Relaxed point defects in SiOSe3 (P31)

Each is one defect in a periodic cell, named by the atoms that it adds and removes. Nearby atoms may have rearranged, and its site needn't be the most stable one. Unless it was free, the lattice is the bulk crystal's, which may come from another functional.

N in place of one O atom (NO11Se36Si12, charge -1), loosely relaxed in r2SCAN+rVV10:
60
Lattice="7.9832 0 7.2873 7.9832 0 -7.2873 0 13.8273 0" pbc="T T T"
O 8.18 13.347 -6.819
Se 8.159 2.8 -6.574
Si 8.813 0.711 -5.91
Se 7.081 7.48 -5.911
O 8.326 0.416 -4.393
Se 5.495 12.576 -4.12
Se 9.486 5.723 -4.042
Si 6.981 0.369 -3.477
Se 5.982 2.402 -3.516
Se 10.988 4.012 -3.478
Se 7.003 10.876 -3.457
Si 10.971 7.34 -3.37
Se 9.925 9.356 -3.387
O 7.485 0.095 -1.961
O 3.429 6.922 -1.941
O 11.423 7.016 -1.845
Se 6.316 5.412 -1.664
Se 2.349 12.289 -1.69
Se 10.345 12.321 -1.68
Se 2.982 3.869 -1.168
Se 3.059 0.618 -1.053
Se 10.934 3.951 -1.085
Se 6.925 10.889 -1.074
Se 11.065 0.635 -1.037
Si 12.163 5.853 -0.992
Si 8.188 12.774 -1.047
Si 4.146 5.856 -0.913
Se 7.113 7.504 -0.945
O 12.179 6.385 0.536
O 8.186 13.35 0.467
N 4.06 6.286 0.649
Se 8.131 2.798 0.749
Se 12.106 9.674 0.77
Se 4.165 9.713 0.885
Se 3.095 0.553 1.328
Se 11.076 0.555 1.339
Si 8.804 0.714 1.386
Se 5.908 2.354 1.379
Se 13.92 2.366 1.384
Se 7.06 7.517 1.434
Si 12.791 7.598 1.43
Se 9.875 9.21 1.41
Si 4.743 7.509 1.471
Se 1.941 9.411 1.502
O 8.317 0.406 2.9
O 12.294 7.311 2.94
Se 9.475 5.602 3.118
O 4.356 7.449 3.068
Se 5.502 12.551 3.159
Si 6.971 0.35 3.812
Se 5.949 2.375 3.763
Se 10.969 3.885 3.761
Si 10.942 7.204 3.841
Se 9.923 9.25 3.785
Se 6.988 10.839 3.836
O 7.472 0.08 5.33
Se 6.319 5.402 5.613
Se 6.934 10.881 6.219
Si 8.193 12.769 6.242
Se 7.045 7.545 6.278

N in place of one O atom (NO11Se36Si12, charge +1, atomic moments summing to 1.3 μB), loosely relaxed in r2SCAN+rVV10:
60
Lattice="7.9832 0 7.2873 7.9832 0 -7.2873 0 13.8273 0" pbc="T T T"
O 8.127 13.346 -6.815
Se 8.205 2.814 -6.55
Si 8.806 0.697 -5.923
Se 7.166 7.56 -5.946
O 8.33 0.438 -4.398
Se 5.479 12.643 -4.099
Se 9.46 5.745 -3.968
Si 6.999 0.404 -3.469
Se 6.012 2.46 -3.502
Se 6.923 10.888 -3.49
Se 10.984 4.036 -3.407
Si 10.997 7.296 -3.34
Se 9.988 9.364 -3.341
O 7.507 0.111 -1.96
O 3.397 6.885 -1.975
O 11.468 7.041 -1.816
Se 2.243 12.154 -1.651
Se 10.368 12.323 -1.651
Se 6.276 5.348 -1.629
Se 2.975 3.828 -1.216
Se 3.085 0.445 -1.076
Se 6.964 10.89 -1.117
Se 11.084 0.647 -1.021
Se 10.96 3.981 -1.033
Si 12.218 5.871 -0.963
Se 6.988 7.479 -0.975
Se 14.777 10.892 -1.045
Si 8.213 12.793 -1.049
Si 4.108 5.836 -0.948
O 8.191 13.341 0.473
N 3.992 6.255 0.621
O 12.264 6.412 0.561
Se 4.198 9.589 0.728
Se 8.142 2.79 0.763
Se 12.121 9.693 0.778
Se 3.084 0.5 1.297
Se 11.082 0.6 1.355
Si 8.809 0.7 1.397
Se 5.916 2.342 1.387
Se 13.953 2.498 1.412
Se 7.055 7.468 1.399
Si 12.879 7.636 1.436
Se 9.911 9.16 1.377
Si 4.76 7.389 1.49
Se 2.099 9.918 1.643
O 8.311 0.392 2.909
Se 9.59 5.627 2.936
O 12.388 7.35 2.959
O 4.361 7.412 3.063
Se 5.472 12.548 3.149
Si 6.954 0.346 3.802
Se 5.932 2.373 3.76
Se 10.667 3.705 3.755
Si 11.003 7.249 3.799
Se 9.877 9.208 3.756
Se 6.868 10.799 3.868
O 7.433 0.06 5.321
Se 6.361 5.419 5.618
Se 7.096 7.562 6.25
Si 8.106 12.744 6.256

N in place of one O atom (NO11Se36Si12, atomic moments summing to 0.6 μB), loosely relaxed in r2SCAN+rVV10:
60
Lattice="7.9832 0 7.2873 7.9832 0 -7.2873 0 13.8273 0" pbc="T T T"
O 8.148 13.348 -6.832
Se 8.182 2.802 -6.577
Si 8.815 0.704 -5.935
Se 7.099 7.572 -5.892
O 8.351 0.415 -4.41
Se 5.517 12.59 -4.115
Se 9.449 5.751 -3.958
Si 7.013 0.379 -3.487
Se 6.025 2.419 -3.512
Se 6.976 10.86 -3.48
Se 10.975 4.038 -3.417
Si 10.995 7.297 -3.339
Se 10.031 9.377 -3.346
O 7.522 0.088 -1.976
O 3.357 6.9 -1.934
O 11.463 7.034 -1.814
Se 6.255 5.434 -1.694
Se 2.271 12.208 -1.691
Se 10.39 12.325 -1.656
Se 2.976 3.819 -1.226
Se 3.054 0.527 -1.087
Se 6.998 10.88 -1.105
Se 14.798 10.913 -1.056
Si 8.235 12.786 -1.054
Se 11.088 0.658 -1.019
Se 10.962 3.972 -1.042
Si 12.21 5.87 -0.955
Se 6.982 7.524 -0.954
Si 4.084 5.812 -0.946
O 8.204 13.349 0.462
N 3.99 6.244 0.629
O 12.225 6.401 0.572
Se 8.118 2.802 0.728
Se 4.206 9.536 0.691
Se 12.084 9.692 0.801
Se 3.092 0.506 1.288
Se 11.077 0.614 1.356
Si 8.804 0.724 1.381
Se 5.9 2.342 1.369
Se 13.949 2.387 1.399
Se 7.063 7.417 1.431
Se 9.856 9.216 1.406
Si 4.786 7.359 1.499
Si 12.807 7.627 1.469
Se 2.105 9.845 1.61
O 8.303 0.413 2.89
O 12.295 7.335 2.975
Se 9.507 5.558 3.075
O 4.364 7.393 3.07
Se 5.475 12.558 3.149
Se 5.927 2.387 3.746
Se 11.02 3.86 3.703
Si 6.951 0.362 3.792
Si 10.916 7.19 3.83
Se 9.839 9.199 3.779
Se 6.901 10.824 3.858
O 7.442 0.079 5.309
Se 6.361 5.435 5.649
Si 8.131 12.762 6.233
Se 7.062 7.584 6.302
